Relaxed structures: I-42m Ag2ZnSnS4(103) on I-42d CuInS2(103)

1 cell of Ag2ZnSnS4(103) on 1 of CuInS2(103), with [010] along [010]; the film is strained by +0.9% and −2.4% in the plane and +0.6% along its normal. The learned potential PET-MAD placed the film on the substrate, for up to three pairs of terminations. DFT then relaxed up to 6 Å on each side of the interface, with the rest of the substrate held and the rest of the film rigid, and the same atoms of each slab alone.

The interface (14 Ag, 16 Cu, 16 In, 60 S, 7 Sn and 7 Zn atoms), relaxed in r2SCAN+rVV10:
120
Lattice="5.4971 0 0 -2.7485 9.9401 0 0 0 60.48" pbc="T T F"
S 1.48 9.697 6.781
Cu 2.813 1.105 7.566
S 1.555 6.146 7.554
Cu 0.409 8.055 7.901
In 0.388 4.387 8.582
S 1.416 2.138 8.782
In 5.398 0.118 8.878
S -1.375 8.059 9.284
Cu 2.554 6.288 9.59
S 3.955 4.421 10.122
Cu 2.846 2.458 10.587
S 4.157 0.634 11.007
In -0.02 8.569 11.289
S 1.538 6.65 11.657
In 0 4.74 12.072
S 1.374 2.693 12.367
Cu 0 0.91 12.84
S -1.534 8.935 13.223
Cu 2.748 7.02 13.607
S -1.374 5.238 14.08
In 2.748 3.19 14.374
S 4.282 1.275 14.758
In 0 9.3 15.142
S 1.374 7.253 15.437
Cu 0 5.47 15.909
S 1.215 3.555 16.293
Cu 0 1.64 16.677
S -1.374 9.798 17.15
In 2.748 7.75 17.444
S -1.215 5.835 17.828
In 2.748 3.92 18.212
S 4.123 1.873 18.507
Cu 2.748 0.09 18.979
S 1.215 8.115 19.363
Cu 0 6.2 19.747
S 1.374 4.418 20.22
In 0 2.37 20.514
S 1.534 0.455 20.898
In 2.749 8.48 21.282
S -1.374 6.433 21.576
Cu 2.748 4.65 22.049
S 3.963 2.735 22.433
Cu 2.748 0.82 22.817
S 1.374 8.978 23.29
In 0 6.93 23.584
S 1.534 5.015 23.968
In 0 3.1 24.352
S 1.374 1.053 24.646
Cu 2.748 9.21 25.119
S -1.544 7.281 25.498
Cu 2.724 5.378 25.906
S 4.115 3.595 26.361
In 2.743 1.547 26.659
S 1.509 9.556 27.001
In -0.008 7.643 27.415
S 1.349 5.577 27.748
Cu -0.013 3.783 28.191
S 1.227 1.905 28.573
Cu 5.464 0.026 28.895
S -1.484 8.118 29.347
In 2.755 6.053 29.725
S 4.264 4.128 30.12
In 2.716 2.126 30.568
S 4.217 0.26 30.768
Ag -0.133 8.459 31.459
S 1.357 6.323 31.823
Zn 0.006 4.375 32.109
S 1.309 2.564 32.52
Ag 5.345 0.548 32.955
S -1.364 8.491 33.592
Sn 2.781 6.528 33.847
S 4.161 4.574 34.011
Ag 2.676 2.571 34.618
S 4.086 0.529 35.135
Zn 0.01 8.6 35.476
S 1.317 6.682 35.757
Ag -0.127 4.613 36.218
S 1.408 2.691 36.807
Sn -0.016 0.758 37.086
S -1.34 8.77 37.373
Ag 2.686 6.784 37.906
S 4.091 4.751 38.396
Zn 2.722 2.896 38.72
S 4.091 1.042 39.048
Ag -0.057 8.945 39.537
S 1.404 6.96 40.072
Sn -0.016 5.027 40.357
S 1.409 3.099 40.644
Ag -0.063 1.113 41.177
S -1.406 9.02 41.667
Zn 2.722 7.165 41.992
S -1.406 5.311 42.319
Ag 2.691 3.274 42.809
S 4.153 1.289 43.343
Sn -0.017 9.296 43.629
S 1.409 7.368 43.915
Ag -0.063 5.382 44.449
S 1.342 3.349 44.939
Zn -0.026 1.494 45.263
S -1.406 9.581 45.59
Ag 2.691 7.543 46.08
S -1.345 5.558 46.614
Sn 2.732 3.625 46.9
S 4.157 1.697 47.187
Ag -0.063 9.651 47.72
S 1.342 7.618 48.21
Zn -0.014 5.742 48.524
S 1.34 3.873 48.877
Ag -0.039 1.801 49.357
S -1.292 9.78 49.899
Sn 2.734 7.883 50.187
S -1.449 5.855 50.369
Ag 2.411 4.008 51.241
S 3.979 1.974 51.416
Zn 0.067 9.862 51.845
Ag 0.282 5.977 52.1
S 1.53 8.141 52.228
Sn 0.402 2.115 52.837
S 1.204 4.212 53.481
S 1.489 0.266 53.707

The strained slab of I-42m Ag2ZnSnS4(103) alone (14 Ag, 28 S, 7 Sn and 7 Zn atoms), relaxed in r2SCAN+rVV10:
56
Lattice="5.4971 0 0 -2.7485 9.9401 0 0 0 35.84" pbc="T T F"
S 1.722 6.034 6.941
S 1.327 2.285 7.212
Ag 0.125 7.643 7.518
Zn 0.481 4.233 7.767
Ag -0.124 1.156 8.668
S -1.545 8.606 8.845
Sn 2.844 6.454 9.061
S 4.191 4.449 9.264
Ag 2.362 2.532 9.476
S 3.919 0.564 10.446
Zn -0.029 8.528 10.661
S 1.323 6.647 10.949
Ag -0.077 4.557 11.466
S 1.456 2.618 11.957
Sn -0.022 0.723 12.294
S -1.345 8.735 12.581
Ag 2.68 6.749 13.114
S 4.085 4.716 13.604
Zn 2.717 2.861 13.928
S 4.086 1.008 14.256
Ag -0.063 8.911 14.745
S 1.399 6.925 15.28
Sn -0.022 4.992 15.565
S 1.403 3.064 15.852
Ag -0.068 1.078 16.385
S -1.412 8.985 16.875
Zn 2.717 7.131 17.2
S -1.411 5.277 17.527
Ag 2.686 3.24 18.017
S 4.147 1.254 18.551
Sn -0.022 9.261 18.837
S 1.403 7.333 19.123
Ag -0.068 5.347 19.656
S 1.337 3.314 20.147
Zn -0.032 1.46 20.471
S -1.411 9.546 20.799
Ag 2.686 7.509 21.288
S -1.35 5.524 21.822
Sn 2.727 3.59 22.108
S 4.152 1.662 22.395
Ag -0.068 9.616 22.928
S 1.337 7.584 23.418
Zn -0.019 5.707 23.732
S 1.335 3.838 24.085
Ag -0.045 1.766 24.565
S -1.298 9.745 25.107
Sn 2.729 7.848 25.395
S -1.454 5.821 25.577
Ag 2.405 3.974 26.449
S 3.974 1.939 26.624
Zn 0.061 9.828 27.053
Ag 0.276 5.943 27.308
S 1.524 8.106 27.436
Sn 0.397 2.081 28.045
S 1.198 4.177 28.689
S 1.483 0.231 28.915

The interface (14 Ag, 16 Cu, 16 In, 60 S, 7 Sn and 7 Zn atoms), relaxed in r2SCAN+rVV10:
120
Lattice="5.4971 0 0 -2.7485 9.9401 0 0 0 60.48" pbc="T T F"
S 1.615 1.602 6.816
S -1.238 7.577 7.63
In -2.329 9.812 7.766
S 4.051 3.594 8.518
In 3.095 5.795 8.746
Cu 2.523 1.773 8.842
S 1.226 9.82 9.32
Cu -0.121 7.92 9.612
S 1.232 6.123 10.272
In -0.005 3.933 10.473
S 1.545 2.067 10.91
In -0.043 0.182 11.282
S -1.378 8.098 11.559
Cu 2.752 6.288 12.009
S 3.963 4.375 12.43
Cu 2.748 2.46 12.813
S 4.123 0.678 13.286
In 0 8.57 13.581
S 1.534 6.655 13.965
In 0 4.74 14.348
S 1.374 2.693 14.643
Cu 0 0.91 15.116
S -1.534 8.935 15.499
Cu 2.748 7.02 15.883
S -1.374 5.238 16.356
In 2.748 3.19 16.651
S 4.282 1.275 17.035
In 0 9.3 17.418
S 1.374 7.253 17.713
Cu 0 5.47 18.186
S 1.215 3.555 18.57
Cu 0 1.64 18.953
S -1.374 9.798 19.426
In 2.748 7.75 19.721
S -1.215 5.835 20.104
In 2.748 3.92 20.488
S 4.123 1.873 20.783
Cu 2.748 0.09 21.256
S 1.215 8.115 21.639
Cu 0 6.2 22.023
S 1.374 4.418 22.496
In 0 2.37 22.791
S 1.534 0.455 23.174
In 2.749 8.48 23.558
S -1.374 6.433 23.853
Cu 2.748 4.65 24.326
S 3.963 2.735 24.709
Cu 2.748 0.82 25.093
S 1.374 8.978 25.566
In 0.003 6.928 25.849
S 1.518 5.004 26.24
In 0.006 3.056 26.626
S 1.401 1.038 26.932
Cu 2.738 9.232 27.41
S -1.544 7.294 27.77
Cu 2.755 5.366 28.131
S 4.108 3.582 28.596
In 2.686 1.569 29.024
S 1.523 9.58 29.337
In 0.035 7.65 29.633
S 1.42 5.597 29.986
Cu 0.027 3.801 30.384
S 1.152 1.89 30.869
Cu 2.753 9.917 31.252
S -1.382 8.096 31.674
Sn 2.764 6.002 32.023
S 4.212 4.138 32.222
Ag 2.739 2.174 32.762
S 4.232 0.155 33.157
Zn 0.074 8.308 33.587
S 1.305 6.362 33.909
Ag -0.064 4.247 34.393
S 1.481 2.323 34.953
Sn 0.041 0.408 35.201
S -1.29 8.403 35.466
Ag 2.711 6.418 36.008
S 4.12 4.377 36.535
Zn 2.79 2.496 36.866
S 4.137 0.62 37.171
Ag -0.011 8.523 37.66
S 1.45 6.538 38.195
Sn 0.029 4.605 38.48
S 1.455 2.676 38.767
Ag -0.017 0.691 39.3
S -1.36 8.598 39.79
Zn 2.768 6.743 40.115
S 4.137 4.889 40.442
Ag 2.737 2.852 40.932
S 4.199 0.867 41.466
Sn 0.029 8.874 41.752
S 1.455 6.945 42.038
Ag -0.017 4.96 42.571
S 1.388 2.927 43.062
Zn 0.02 1.072 43.386
S -1.36 9.158 43.713
Ag 2.737 7.121 44.203
S -1.299 5.136 44.737
Sn 2.778 3.203 45.023
S 4.203 1.274 45.31
Ag -0.017 9.229 45.843
S 1.388 7.196 46.333
Zn 0.02 5.341 46.657
S 1.389 3.487 46.985
Ag -0.011 1.45 47.474
S -1.299 9.405 48.009
Sn 2.778 7.472 48.294
S -1.294 5.543 48.581
Ag 2.688 3.594 49.151
S 4.126 1.544 49.633
Zn 0.024 9.612 49.921
S 1.197 7.62 50.122
Ag -0.384 5.623 51.047
S 1.481 3.751 51.351
Sn 0.136 1.739 51.544
S -1.5 9.523 51.736
Ag 2.674 7.071 51.907
Zn 3.284 3.96 52.835
Ag 2.921 0.56 53.038
S -1.368 5.914 53.337
S 4.513 2.15 53.668

The strained slab of I-42m Ag2ZnSnS4(103) alone (14 Ag, 28 S, 7 Sn and 7 Zn atoms), relaxed in r2SCAN+rVV10:
56
Lattice="5.4971 0 0 -2.7485 9.9401 0 0 0 35.84" pbc="T T F"
S -1.209 7.919 6.936
S 3.995 3.968 7.149
Sn 3.205 6.069 7.808
S 4.333 0.045 8.391
Ag 3.09 2.196 8.547
Zn 0.108 8.284 8.799
S 1.28 6.215 9.218
Ag -0.31 4.18 9.382
S 1.337 2.343 10.243
Sn 0.028 0.31 10.447
S -1.25 8.357 10.739
Ag 2.751 6.378 11.277
S 4.146 4.316 11.751
Zn 2.775 2.456 12.099
S 4.137 0.577 12.421
Ag -0.011 8.48 12.91
S 1.45 6.495 13.444
Sn 0.029 4.562 13.73
S 1.455 2.633 14.017
Ag -0.017 0.648 14.55
S -1.36 8.555 15.04
Zn 2.768 6.7 15.365
S 4.137 4.846 15.692
Ag 2.737 2.809 16.181
S 4.199 0.824 16.716
Sn 0.029 8.831 17.001
S 1.455 6.902 17.288
Ag -0.017 4.917 17.821
S 1.388 2.884 18.312
Zn 0.02 1.029 18.636
S -1.36 9.116 18.963
Ag 2.737 7.078 19.453
S -1.299 5.093 19.987
Sn 2.778 3.16 20.273
S 4.203 1.232 20.56
Ag -0.017 9.186 21.093
S 1.388 7.153 21.583
Zn 0.02 5.298 21.907
S 1.388 3.445 22.235
Ag -0.011 1.407 22.724
S -1.299 9.362 23.259
Sn 2.778 7.429 23.544
S -1.294 5.501 23.831
Ag 2.688 3.551 24.401
S 4.126 1.501 24.883
Zn 0.024 9.569 25.171
S 1.197 7.577 25.372
Ag -0.384 5.58 26.297
S 1.481 3.708 26.601
Sn 0.136 1.696 26.793
S -1.5 9.481 26.985
Ag 2.674 7.029 27.157
Zn 3.284 3.918 28.085
Ag 2.92 0.517 28.288
S -1.368 5.871 28.587
S 4.513 2.107 28.918

The interface (14 Ag, 16 Cu, 16 In, 60 S, 7 Sn and 7 Zn atoms), relaxed in r2SCAN+rVV10:
120
Lattice="5.4971 0 0 -2.7485 9.9401 0 0 0 60.48" pbc="T T F"
S 1.48 9.697 6.758
Cu 2.813 1.105 7.543
S 1.555 6.146 7.532
Cu 0.409 8.055 7.879
In 0.388 4.387 8.56
S 1.416 2.138 8.76
In 5.398 0.118 8.855
S -1.375 8.059 9.261
Cu 2.554 6.288 9.567
S 3.955 4.421 10.099
Cu 2.846 2.458 10.564
S 4.157 0.634 10.984
In -0.02 8.569 11.267
S 1.538 6.65 11.634
In 0 4.74 12.049
S 1.374 2.693 12.344
Cu 0 0.91 12.817
S -1.534 8.935 13.201
Cu 2.748 7.02 13.584
S -1.374 5.238 14.057
In 2.748 3.19 14.352
S 4.282 1.275 14.736
In 0 9.3 15.119
S 1.374 7.253 15.414
Cu 0 5.47 15.887
S 1.215 3.555 16.271
Cu 0 1.64 16.654
S -1.374 9.798 17.127
In 2.748 7.75 17.422
S -1.215 5.835 17.805
In 2.748 3.92 18.189
S 4.123 1.873 18.484
Cu 2.748 0.09 18.957
S 1.215 8.115 19.341
Cu 0 6.2 19.724
S 1.374 4.418 20.197
In 0 2.37 20.492
S 1.534 0.455 20.875
In 2.749 8.48 21.259
S -1.374 6.433 21.554
Cu 2.748 4.65 22.027
S 3.963 2.735 22.41
Cu 2.748 0.82 22.794
S 1.374 8.978 23.267
In 0 6.93 23.562
S 1.534 5.015 23.945
In 0 3.1 24.329
S 1.374 1.053 24.624
Cu 2.748 9.21 25.097
S -1.535 7.291 25.483
Cu 2.732 5.392 25.869
S 4.106 3.6 26.336
In 2.758 1.526 26.628
S 1.536 9.555 26.994
In -0.043 7.689 27.434
S 1.348 5.607 27.699
Cu -0.005 3.809 28.146
S 1.196 1.901 28.523
Cu 2.757 9.904 28.946
S -1.333 8.151 29.471
In 2.724 6.215 29.649
S 4.187 4.122 30.028
In 2.735 1.941 30.465
S 4.075 0.014 30.693
S 1.368 6.531 31.738
Sn 0.041 4.527 32.087
S 1.258 2.479 32.436
Ag 5.327 0.267 32.764
S -1.176 8.442 33.184
Zn 2.833 6.764 33.654
S 4.049 4.762 33.948
Ag 2.765 2.653 34.48
S 4.233 0.69 35.007
Sn 0.01 8.727 35.244
S 1.459 6.799 35.531
Ag -0.047 4.825 36.063
S 1.371 2.78 36.587
Zn 0.04 0.891 36.918
S -1.361 8.962 37.229
Ag 2.736 6.925 37.718
S -1.3 4.94 38.253
Sn 2.777 3.007 38.538
S 4.202 1.078 38.825
Ag -0.018 9.033 39.358
S 1.387 7 39.849
Zn 0.019 5.145 40.173
S 1.388 3.291 40.5
Ag -0.012 1.254 40.99
S -1.3 9.209 41.524
Sn 2.777 7.276 41.81
S -1.295 5.347 42.096
Ag 2.731 3.362 42.63
S 4.136 1.329 43.12
Zn 0.019 9.414 43.444
S 1.388 7.56 43.772
Ag -0.012 5.523 44.261
S 1.449 3.538 44.795
Sn 0.029 1.605 45.081
S -1.295 9.616 45.368
Ag 2.731 7.631 45.901
S -1.361 5.598 46.391
Zn 2.767 3.743 46.716
S 4.136 1.889 47.043
Ag -0.012 9.792 47.533
S 1.449 7.807 48.067
Sn 0.028 5.874 48.352
S 1.454 3.945 48.639
Ag -0.061 1.996 49.209
S -1.372 9.886 49.692
Zn 2.772 8.014 49.979
S -1.553 6.022 50.18
Ag 2.363 4.025 51.105
S 4.229 2.153 51.409
Sn 2.884 0.141 51.602
S 1.247 7.926 51.794
Ag -0.075 5.473 51.965
Zn 0.535 2.362 52.893
Ag 2.92 8.902 53.096
S 1.38 4.316 53.395
S 1.764 0.552 53.727
